Relaxed surfaces of SnGeSi2 (I-42d)

Miller indices refer to the conventional cell with roughly a = 5.8 Å, c = 11.6 Å. A slab's termination, or an adsorbate's site, needn't be the most stable one. Unless it was free, the lattice is the bulk crystal's, which may come from another functional.

A (001) slab (6 Ge, 12 Si and 6 Sn atoms), relaxed in r2SCAN with the first 12 atoms held:
24
Lattice="5.7882 0 0 0 5.7882 0 0 0 30.1046" pbc="T T F"
Si 1.294 1.447 11.456
Si 4.495 4.341 11.456
Sn 2.894 0 12.894
Ge 0 2.894 12.894
Si 4.341 1.6 14.333
Si 1.447 4.188 14.333
Sn 0 0 15.772
Ge 2.894 2.894 15.772
Si 1.6 1.447 17.21
Si 4.188 4.341 17.21
Ge 2.894 0 18.649
Sn 0 2.894 18.649
Sn 0.492 2.682 6.808
Ge 2.394 0.812 7.738
Si 4.533 1.479 8.497
Si 1.432 4.561 8.559
Ge 5.73 0.007 10.016
Sn 2.873 2.961 9.999
Si 4.293 1.259 20.105
Si 1.476 4.543 20.101
Sn 2.948 2.943 21.579
Ge 5.734 5.727 21.577
Si 0.605 2.162 22.325
Si 4.963 3.834 22.956

A (001) slab (12 Ge, 24 Si and 12 Sn atoms), relaxed in r2SCAN:
48
Lattice="5.7882 0 0 0 11.5764 0 0 0 31.5432" pbc="T T F"
Si 4.742 6.544 7.318
Si 0.26 4.638 8.019
Sn 3.329 0.468 8.108
Ge 5.381 2.449 8.673
Sn 2.663 5.613 8.67
Ge 5.393 8.191 8.895
Si 4.477 10.24 9.816
Si 1.471 1.413 9.864
Si 4.483 4.356 10.084
Si 1.381 7.278 10.161
Ge 0.16 11.519 11.324
Sn 2.907 2.825 11.508
Ge 0.033 5.787 11.538
Sn 3.021 8.772 11.457
Si 4.47 1.229 12.818
Si 1.5 4.474 12.935
Si 4.406 7.122 12.93
Si 1.526 10.299 12.895
Ge 3.002 0 14.307
Sn 0.047 2.857 14.331
Ge 2.945 5.803 14.343
Sn 0.102 8.694 14.352
Si 1.689 1.436 15.742
Si 4.248 4.341 15.772
Si 1.689 7.247 15.801
Si 4.268 10.129 15.772
Ge 2.945 2.88 17.2
Sn 0.047 5.825 17.212
Ge 3.002 8.682 17.236
Sn 0.102 11.564 17.191
Si 4.406 1.561 18.614
Si 1.5 4.208 18.608
Si 1.526 9.959 18.648
Si 4.47 7.453 18.725
Ge 0.033 2.895 20.006
Sn 2.907 5.857 20.036
Sn 3.021 11.487 20.086
Ge 0.16 8.739 20.219
Si 1.381 1.404 21.382
Si 4.483 4.326 21.46
Si 1.471 7.269 21.679
Si 4.477 10.019 21.727
Ge 5.393 0.491 22.648
Sn 2.663 3.07 22.873
Ge 5.381 6.233 22.87
Sn 3.329 8.215 23.435
Si 0.26 4.044 23.524
Si 4.742 2.138 24.226

A (110) slab (12 Ge, 24 Si and 12 Sn atoms), relaxed in r2SCAN with the first 24 atoms held:
48
Lattice="8.1857 0 0 0 11.5088 0 0 0 26.5586" pbc="T T F"
Si 8.077 4.316 11.124
Si 3.984 10.07 11.124
Sn 2.046 2.877 11.233
Ge 6.139 2.877 11.233
Ge 2.046 8.632 11.233
Sn 6.139 8.632 11.233
Si 4.201 4.316 11.341
Si 0.108 10.07 11.341
Si 6.248 1.439 13.171
Si 2.155 7.193 13.171
Ge 0 0 13.279
Sn 4.093 0 13.279
Sn 0 5.754 13.279
Ge 4.093 5.754 13.279
Si 1.938 1.439 13.388
Si 6.031 7.193 13.388
Si 3.984 4.316 15.217
Si 8.077 10.07 15.217
Ge 2.046 2.877 15.326
Sn 6.139 2.877 15.326
Sn 2.046 8.632 15.326
Ge 6.139 8.632 15.326
Si 0.108 4.316 15.434
Si 4.201 10.07 15.434
Sn 2.082 9.504 7.465
Ge 6.281 9.571 7.617
Ge 4.215 1.28 7.672
Si 0.127 3.357 8.618
Si 1.979 1.783 8.845
Si 4.265 10.592 8.788
Si 6.401 7.385 8.896
Si 6.339 1.905 9.007
Sn 8.169 11.393 9.047
Ge 0.079 5.787 9.114
Si 1.966 7.371 9.162
Sn 4.238 6.163 9.497
Sn 8.041 0.409 17.061
Ge 4.013 0.032 17.444
Si 2.126 1.616 17.396
Sn 4.11 5.639 17.512
Si 5.94 7.659 17.551
Si 5.878 1.631 17.662
Si 2.114 7.537 17.713
Si 8.014 4.837 17.771
Si 3.966 9.111 17.941
Ge 5.998 3.817 18.942
Ge 8.063 7.034 18.887
Sn 2.011 3.75 19.094

A (116) slab (12 Ge, 24 Si and 12 Sn atoms), relaxed in r2SCAN with the first 20 atoms held:
48
Lattice="8.1857 0 0 0 13.5601 0 0 0 24.7011" pbc="T T F"
Ge 0 2.442 10.614
Sn 4.093 2.442 10.614
Ge 2.046 9.222 10.614
Sn 6.139 9.222 10.614
Si 4.201 5.004 11.002
Si 6.031 11.784 11.002
Si 8.077 4.807 11.094
Si 2.155 11.587 11.094
Sn 2.046 5.516 12.351
Ge 6.139 5.516 12.351
Sn 0 12.296 12.351
Ge 4.093 12.296 12.351
Si 0.108 1.298 12.739
Si 1.938 8.078 12.739
Si 3.984 1.101 12.831
Si 6.248 7.881 12.831
Ge 2.046 1.81 14.087
Sn 6.139 1.81 14.087
Ge 0 8.59 14.087
Sn 4.093 8.59 14.087
Sn 5.747 3.556 7.197
Ge 4.119 7.383 7.233
Ge 2.945 3.635 7.464
Si 2.257 5.89 7.819
Si 8.061 11.36 8.467
Si 4.058 11.464 8.647
Si 4.507 5.436 8.735
Sn 7.963 6.249 8.726
Sn 1.937 12.931 8.726
Ge 6.091 12.784 8.802
Si 3.967 9.058 9.118
Si 6.21 1.758 9.231
Si 1.964 2.06 9.177
Si 0.091 9.089 9.183
Si 2.116 4.146 14.518
Si 5.896 4.388 14.46
Si 4.241 11.23 14.56
Si 7.864 11.011 14.687
Sn 1.91 12.057 15.46
Si 3.003 6.77 15.684
Sn 8.102 4.653 15.79
Ge 3.993 4.561 15.97
Si 0.782 7.181 16.057
Ge 6.007 11.66 16.213
Si 1.88 0.955 16.335
Si 5.892 0.644 16.447
Ge 7.881 1.927 16.705
Sn 3.939 2.169 17.659

A (211) slab (20 Ge, 40 Si and 20 Sn atoms), relaxed in r2SCAN with the first 28 atoms held:
80
Lattice="10.8107 0 0 0.0721 14.1228 0 0 0 26.9073" pbc="T T F"
Ge 9.261 0.008 11.56
Ge 9.297 7.069 11.56
Si 9.922 2.3 11.942
Si 9.958 9.362 11.942
Sn 5.405 1.186 12.191
Sn 5.441 8.248 12.191
Si 6.23 3.603 12.64
Si 6.266 10.665 12.64
Sn 1.55 2.364 12.822
Sn 1.586 9.426 12.822
Si 2.457 4.781 13.071
Si 2.493 11.842 13.071
Ge 8.504 3.543 13.454
Ge 8.54 10.604 13.454
Si 9.247 5.834 13.635
Si 9.283 12.896 13.635
Ge 4.649 4.721 14.085
Ge 4.685 11.782 14.085
Si 5.309 7.013 14.468
Si 5.345 14.074 14.468
Sn 0.793 5.899 14.716
Sn 0.829 12.96 14.716
Si 1.582 1.255 15.166
Si 1.618 8.316 15.166
Sn 7.712 0.016 15.348
Sn 7.748 7.077 15.348
Si 8.619 2.433 15.596
Si 8.655 9.494 15.596
Sn 3.203 13.769 7.364
Ge 3.331 3.629 7.515
Sn 9.978 7.097 7.653
Sn 0.312 0.708 7.983
Si 4.715 1.717 7.981
Ge 7.018 0.917 8.154
Si 7.68 10.683 8.237
Si 4.863 7.636 8.464
Ge 7.215 8.289 8.469
Si 0.768 8.935 8.589
Ge 3.145 9.395 8.948
Si 2.524 1.891 9.067
Si 7.727 2.968 9.077
Si 4.041 5.407 9.128
Si 3.748 11.849 9.289
Sn 10.252 3.338 9.562
Sn 9.952 10.693 9.619
Si 0.066 5.999 9.956
Si 0.109 13.113 10.046
Sn 6.251 11.708 10.193
Sn 6.264 4.726 10.297
Si 7.063 0.07 10.509
Si 7.132 7.124 10.585
Ge 2.369 5.943 10.847
Ge 2.333 12.894 10.964
Si 3.076 8.228 11.119
Si 3.029 1.04 11.171
Ge 3.823 1.226 16.01
Ge 3.876 8.234 16.013
Si 4.618 10.54 16.185
Si 4.503 3.574 16.28
Ge 10.809 2.429 16.646
Ge 10.828 9.48 16.591
Si 0.758 11.762 16.994
Si 0.841 4.694 17.059
Sn 6.916 3.412 17.251
Sn 6.969 10.359 17.319
Si 7.76 12.778 17.625
Si 7.693 5.852 17.703
Ge 10.018 6.201 17.929
Si 4.264 13.903 17.908
Ge 10.015 13.287 17.964
Sn 3.096 11.488 18.161
Si 3.937 7.348 18.273
Sn 3.209 4.685 18.357
Ge 6.398 0.4 18.545
Si 10.05 1.34 18.71
Ge 6.428 7.623 18.706
Si 10.389 8.393 18.738
Si 7.818 2.071 19.361
Si 8.07 9.195 19.488
Sn 2.291 8.95 19.841

A (105) slab (20 Ge, 40 Si and 20 Sn atoms), relaxed in r2SCAN with the first 30 atoms held:
80
Lattice="11.5764 0 0 -2.8941 15.5726 0 0 0 24.9743" pbc="T T F"
Sn 2.894 10.694 10.616
Sn 8.682 10.694 10.616
Si 4.341 6.272 10.826
Si 10.129 6.272 10.826
Ge 2.894 1.563 11.15
Ge 8.682 1.563 11.15
Si 1.294 12.571 11.418
Si 7.082 12.571 11.418
Ge 0 8.005 11.685
Ge 5.788 8.005 11.685
Si 1.447 3.297 12.009
Si 7.235 3.297 12.009
Sn 2.894 14.447 12.22
Sn 8.682 14.447 12.22
Si -1.294 9.881 12.487
Si 4.495 9.881 12.487
Sn 2.894 5.316 12.754
Sn 8.682 5.316 12.754
Si 4.341 0.893 12.965
Si 10.129 0.893 12.965
Ge 0 11.758 13.289
Ge 5.788 11.758 13.289
Si 1.294 7.192 13.557
Si 7.082 7.192 13.557
Ge 0 2.627 13.824
Ge 5.788 2.627 13.824
Si -1.447 13.491 14.148
Si 4.341 13.491 14.148
Sn 2.894 9.068 14.359
Sn 8.682 9.068 14.359
Ge 8.191 2.488 7.147
Sn 0.246 10.181 7.55
Sn 5.101 9.36 7.819
Ge 1.863 3.614 8.022
Si -0.369 7.638 7.987
Si 1.516 6.063 8.149
Sn 0.155 0.867 8.203
Sn 5.97 0.844 8.284
Si 2.394 13.774 8.408
Si 7.987 4.471 8.521
Si 8.23 13.823 8.505
Si -1.698 12.002 8.649
Si 4.03 12.032 8.637
Ge 8.89 6.86 8.871
Ge 3.276 7.486 8.992
Si 9.672 2.541 9.201
Si 3.984 2.59 9.225
Ge 0.113 13.438 9.505
Ge 5.907 13.409 9.479
Si 7.142 8.694 9.689
Si 1.274 8.683 9.76
Sn 0.021 4.221 10.03
Sn 5.833 4.289 10.039
Si -1.337 15.301 10.25
Si 4.494 15.288 10.294
Si 4.462 4.462 14.727
Si 10.258 4.48 14.699
Sn 0.025 15.542 14.945
Sn 5.838 15.468 14.93
Si 1.273 11.081 15.215
Si 7.148 11.07 15.284
Ge 0.126 6.34 15.477
Ge 5.92 6.327 15.481
Si 6.875 1.578 15.742
Si 1.002 1.657 15.769
Ge 3.287 12.264 15.985
Ge 8.896 12.899 16.102
Si 9.872 7.733 16.311
Si 4.074 7.766 16.339
Si 8.002 15.291 16.439
Si 8.252 5.888 16.528
Si 2.438 6.002 16.481
Sn 8.879 3.271 16.723
Sn 3.055 3.363 16.795
Si 1.523 13.688 16.819
Ge 4.758 0.56 16.955
Si -0.363 12.123 16.995
Sn 5.131 10.409 17.165
Sn 0.233 9.569 17.429
Ge 11.125 1.677 17.842

A (114) slab (10 Ge, 20 Si and 10 Sn atoms), relaxed in r2SCAN with the first 16 atoms held:
40
Lattice="8.1857 0 0 4.0929 10.006 0 0 0 24.9969" pbc="T T F"
Ge 4.093 6.619 10.733
Sn 8.186 6.619 10.733
Si 8.294 9.209 10.671
Si 3.984 9.031 10.795
Si 1.938 2.532 11.848
Sn 6.139 9.948 11.91
Ge 10.232 9.948 11.91
Si 6.248 2.354 11.972
Si 4.201 5.861 13.024
Sn 4.093 3.27 13.087
Ge 8.186 3.27 13.087
Si 8.077 5.683 13.149
Si 10.124 9.189 14.201
Ge 6.139 6.599 14.264
Sn 10.232 6.599 14.264
Si 6.248 9.012 14.326
Sn 9.527 6.371 7.062
Ge 6.67 6.461 7.101
Si 6.26 8.635 7.826
Si 10.137 8.757 7.782
Si 8.34 2.674 7.932
Ge 8.177 9.999 8.321
Sn 0.031 0.053 8.368
Si 4.007 2.303 8.9
Si 6.054 5.969 9.446
Ge 1.928 3.289 9.526
Sn 6.302 3.322 9.488
Si 10.322 5.727 9.552
Si 8.146 2.589 15.431
Sn 4.117 9.996 15.441
Ge 8.215 9.914 15.461
Si 4.198 2.327 15.581
Ge 2.132 3.311 16.097
Si 5.862 5.828 16.554
Si 10.41 5.589 16.744
Sn 6.19 3.24 17.131
Sn 8.177 6.792 17.244
Si 11.196 8.493 17.224
Si 9.002 9.155 17.683
Ge 4.044 6.515 18.079
